Relaxed structures: I4/mmm In(110) on Pmmn RuB2(001)

6 cells of In(110) on 5 of RuB2(001), with [1-10] along [010]; the film is strained by +1.0% and −0.7% in the plane and −0.1% along its normal. The learned potential PET-MAD placed the film on the substrate, for up to three pairs of terminations. DFT then relaxed up to 6 Å on each side of the interface, with the rest of the substrate held and the rest of the film rigid, and the same atoms of each slab alone.

The interface (B60In30Ru30), relaxed in r2SCAN+rVV10:
120
Lattice="0 4.6449 0 -14.3044 0 0 0 0 35.84" pbc="T T F"
Ru -12.874 2.322 6.843
Ru -10.014 2.322 6.843
Ru -7.153 2.322 6.843
Ru -4.292 2.322 6.843
Ru -1.431 2.322 6.843
B -11.445 0.849 7.512
B -8.584 0.849 7.512
B -5.723 0.849 7.512
B -2.862 0.849 7.512
B -0.002 0.849 7.512
B -11.444 3.797 7.511
B -8.583 3.797 7.511
B -5.722 3.797 7.511
B -2.861 3.797 7.511
B 0 3.797 7.511
B -12.875 1.388 8.667
B -10.014 1.388 8.667
B -7.153 1.388 8.667
B -4.292 1.388 8.667
B -1.431 1.388 8.667
B -12.874 3.258 8.667
B -10.013 3.258 8.667
B -7.152 3.258 8.667
B -4.292 3.258 8.667
B -1.431 3.258 8.667
Ru -11.443 0 9.551
Ru -8.582 0 9.551
Ru -5.722 0 9.551
Ru -2.861 0 9.551
Ru 0 0 9.551
Ru -12.874 2.324 10.731
Ru -10.014 2.324 10.731
Ru -7.153 2.324 10.731
Ru -4.292 2.324 10.731
Ru -1.431 2.324 10.731
B -11.444 0.907 11.585
B -8.583 0.907 11.585
B -5.722 0.907 11.585
B -2.861 0.907 11.585
B 0 0.907 11.585
B -11.444 3.738 11.585
B -8.583 3.738 11.585
B -5.722 3.738 11.585
B -2.861 3.738 11.585
B 0 3.738 11.585
B -12.874 1.415 12.697
B -10.013 1.415 12.697
B -7.152 1.415 12.697
B -4.291 1.415 12.697
B -1.43 1.415 12.697
B -12.874 3.229 12.697
B -10.013 3.229 12.697
B -7.152 3.229 12.697
B -4.291 3.229 12.697
B -1.43 3.229 12.697
Ru -5.719 4.644 13.547
Ru -11.439 0 13.556
Ru -2.858 0 13.558
Ru -0.003 0 13.556
Ru -8.584 4.644 13.555
Ru -12.864 2.323 14.739
Ru -10.007 2.32 14.738
Ru -7.147 2.321 14.729
Ru -4.28 2.321 14.734
Ru -1.422 2.322 14.735
B -11.402 0.915 15.639
B -8.597 0.919 15.631
B -5.71 0.913 15.615
B -2.837 0.922 15.636
B -0.022 0.918 15.635
B -11.402 3.729 15.64
B -8.597 3.72 15.63
B -5.71 3.728 15.615
B -2.836 3.72 15.636
B -0.022 3.726 15.636
B -12.857 1.41 16.681
B -7.139 1.433 16.704
B -4.292 1.441 16.729
B -12.858 3.234 16.681
B -7.14 3.207 16.706
B -4.292 3.201 16.729
B -10.005 1.474 16.812
B -1.42 1.476 16.805
B -10.006 3.167 16.811
B -1.419 3.167 16.806
Ru -8.563 4.64 17.544
Ru -5.724 4.643 17.535
Ru -14.271 0 17.56
Ru -11.441 0 17.568
Ru -2.859 4.643 17.557
In -13.072 2.326 18.867
In -7.675 2.308 18.939
In -3.464 2.319 18.921
In -1.459 4.632 19.942
In -9.754 4.581 19.962
In -5.547 4.64 20.221
In -12.687 0.006 20.681
In -0.35 2.329 22.031
In -10.625 2.288 22.082
In -5.529 2.321 22.098
In -7.98 0.013 22.344
In -3.101 0.011 22.371
In -10.289 0.016 24.511
In -5.521 0.016 24.511
In -0.752 0.016 24.511
In -12.673 2.339 24.511
In -7.905 2.339 24.511
In -3.137 2.339 24.511
In -12.672 0.011 26.843
In -7.904 0.011 26.843
In -3.135 0.011 26.843
In -10.288 2.333 26.843
In -5.519 2.333 26.843
In -0.751 2.333 26.843
In -10.287 0.015 29.177
In -5.519 0.015 29.177
In -0.751 0.015 29.177
In -12.671 2.337 29.177
In -7.903 2.337 29.177
In -3.135 2.337 29.177

The strained slab of I4/mmm In(110) alone (In30), relaxed in r2SCAN+rVV10:
30
Lattice="0 4.6449 0 -14.3044 0 0 0 0 22.4" pbc="T T F"
In -5.506 0.005 6.372
In -12.655 2.317 6.39
In -7.889 2.324 6.384
In -3.115 2.312 6.379
In -10.265 4.643 6.389
In -0.737 4.628 6.393
In -10.265 2.318 8.802
In -5.502 2.322 8.792
In -0.741 2.31 8.803
In -12.654 4.639 8.801
In -7.879 4.643 8.798
In -3.127 4.636 8.795
In -12.633 2.322 11.206
In -7.865 2.322 11.206
In -3.096 2.322 11.206
In -10.249 4.644 11.206
In -5.48 4.644 11.206
In -0.712 4.644 11.206
In -10.248 2.317 13.539
In -5.479 2.317 13.539
In -0.711 2.317 13.539
In -12.632 4.639 13.539
In -7.863 4.639 13.539
In -3.095 4.639 13.539
In -12.631 2.321 15.873
In -7.863 2.321 15.873
In -3.095 2.321 15.873
In -10.247 4.643 15.873
In -5.479 4.643 15.873
In -0.711 4.643 15.873
